Relaxed structures: Fm-3m SrO(100) on P41212 SiO2(001)

2 cells of SrO(100) on 1 of SiO2(001), with [010] along [100]; the film is strained by −3.8% and −3.8% in the plane and +2.2% along its normal. The learned potential PET-MAD placed the film on the substrate, for up to three pairs of terminations. DFT then relaxed up to 6 Å on each side of the interface, with the rest of the substrate held and the rest of the film rigid, and the same atoms of each slab alone.

The interface (36 O, 11 Si and 14 Sr atoms), relaxed in r2SCAN+rVV10:
61
Lattice="4.9536 0 0 0 4.9536 0 0 0 50.4" pbc="T T F"
O 4.165 1.311 7.679
Si 0.475 0.944 8.424
O 1.103 4.433 8.591
O 1.343 1.916 9.36
Si 1.529 3.457 9.81
O 3.064 3.668 10.247
O 0.587 3.775 11.089
Si 4 3.99 11.522
O 3.791 0.576 11.96
O 3.651 3.046 12.78
Si 3.441 1.513 13.23
O 1.908 1.302 13.68
O 4.385 1.174 14.494
Si 0.964 0.964 14.944
O 1.174 4.385 15.393
O 1.302 1.908 16.207
Si 1.513 3.441 16.657
O 3.046 3.651 17.107
O 0.569 3.779 17.921
Si 3.989 3.989 18.371
O 3.779 0.569 18.821
O 3.651 3.046 19.635
Si 3.441 1.513 20.085
O 1.909 1.285 20.533
O 4.393 1.179 21.343
Si 0.967 0.988 21.809
O 1.19 4.419 22.3
O 1.349 1.949 23.04
Si 1.284 3.444 23.575
O 3.865 1.196 24.478
O 0.093 3.699 24.639
O 2.519 3.771 24.557
Si 3.795 4.685 24.952
O 3.768 4.622 26.643
Sr 3.801 2.149 26.682
Sr 1.307 4.56 26.906
O 1.325 2.066 27.159
Sr 1.316 2.091 29.547
O 1.31 4.564 29.489
O 3.794 2.103 29.586
Sr 3.788 4.58 29.585
O 1.314 2.096 32.177
Sr 3.791 2.096 32.177
Sr 1.314 4.572 32.177
O 3.791 4.572 32.177
Sr 1.314 2.096 34.808
O 3.791 2.096 34.808
O 1.314 4.572 34.808
Sr 3.791 4.572 34.808
O 1.314 2.096 37.44
Sr 3.791 2.096 37.44
Sr 1.314 4.572 37.44
O 3.791 4.572 37.44
Sr 1.313 2.095 40.072
O 3.79 2.095 40.062
O 1.313 4.572 40.062
Sr 3.79 4.572 40.072
O 1.313 2.09 42.596
O 3.79 4.567 42.596
Sr 3.79 2.092 42.692
Sr 1.313 4.569 42.692

The strained slab of Fm-3m SrO(100) alone (14 O and 14 Sr atoms), relaxed in r2SCAN+rVV10:
28
Lattice="4.9536 0 0 0 4.9536 0 0 0 28.8" pbc="T T F"
Sr 3.792 2.083 6.54
Sr 1.315 4.56 6.542
O 1.316 2.082 6.613
O 3.792 4.559 6.613
Sr 1.316 2.084 9.149
O 3.792 2.083 9.119
O 1.316 4.56 9.119
Sr 3.792 4.561 9.148
O 1.316 2.085 11.769
Sr 3.793 2.085 11.769
Sr 1.316 4.561 11.769
O 3.793 4.561 11.769
Sr 1.316 2.085 14.4
O 3.793 2.085 14.4
O 1.316 4.561 14.4
Sr 3.793 4.561 14.4
O 1.316 2.085 17.032
Sr 3.793 2.085 17.032
Sr 1.316 4.561 17.032
O 3.793 4.561 17.032
Sr 1.316 2.084 19.664
O 3.793 2.084 19.655
O 1.316 4.561 19.655
Sr 3.793 4.561 19.664
O 1.315 2.079 22.188
O 3.792 4.556 22.188
Sr 3.793 2.081 22.284
Sr 1.316 4.558 22.284

The interface (36 O, 11 Si and 14 Sr atoms), relaxed in r2SCAN+rVV10:
61
Lattice="4.9536 0 0 0 4.9536 0 0 0 50.4" pbc="T T F"
O 3.043 1.301 7.305
Si 1.907 0.943 8.231
O 1.261 4.457 8.531
O 1.221 1.936 9.302
Si 1.504 3.454 9.778
O 3.039 3.633 10.25
O 0.56 3.786 11.038
Si 3.986 3.989 11.506
O 3.769 0.571 11.949
O 3.651 3.046 12.77
Si 3.441 1.513 13.22
O 1.908 1.302 13.67
O 4.385 1.174 14.484
Si 0.964 0.964 14.934
O 1.174 4.385 15.384
O 1.302 1.908 16.198
Si 1.513 3.441 16.648
O 3.046 3.651 17.097
O 0.569 3.779 17.911
Si 3.989 3.989 18.361
O 3.779 0.569 18.811
O 3.651 3.046 19.625
Si 3.441 1.513 20.075
O 1.905 1.268 20.504
O 4.388 1.203 21.344
Si 0.969 0.999 21.794
O 1.158 4.441 22.315
O 1.386 1.972 22.996
Si 1.484 3.472 23.545
O 2.907 3.766 24.226
O 0.469 3.619 24.813
O 3.934 1.358 24.905
Si 3.968 2.902 25.089
O 3.788 3.206 26.75
Sr 3.836 0.663 27.108
Sr 1.357 3.187 27.187
O 1.363 0.716 27.547
Sr 1.352 0.715 29.922
O 1.346 3.193 29.87
O 3.829 0.715 29.997
Sr 3.825 3.188 30.014
O 1.35 0.714 32.575
Sr 3.827 0.714 32.575
Sr 1.35 3.191 32.575
O 3.827 3.191 32.575
Sr 1.35 0.714 35.207
O 3.827 0.714 35.207
O 1.35 3.191 35.207
Sr 3.827 3.191 35.207
O 1.35 0.714 37.839
Sr 3.827 0.714 37.839
Sr 1.35 3.191 37.839
O 3.827 3.191 37.839
Sr 1.35 0.713 40.471
O 3.826 0.713 40.461
O 1.349 3.19 40.461
Sr 3.827 3.19 40.471
O 1.349 0.708 42.995
O 3.826 3.185 42.995
Sr 3.826 0.71 43.091
Sr 1.349 3.187 43.091
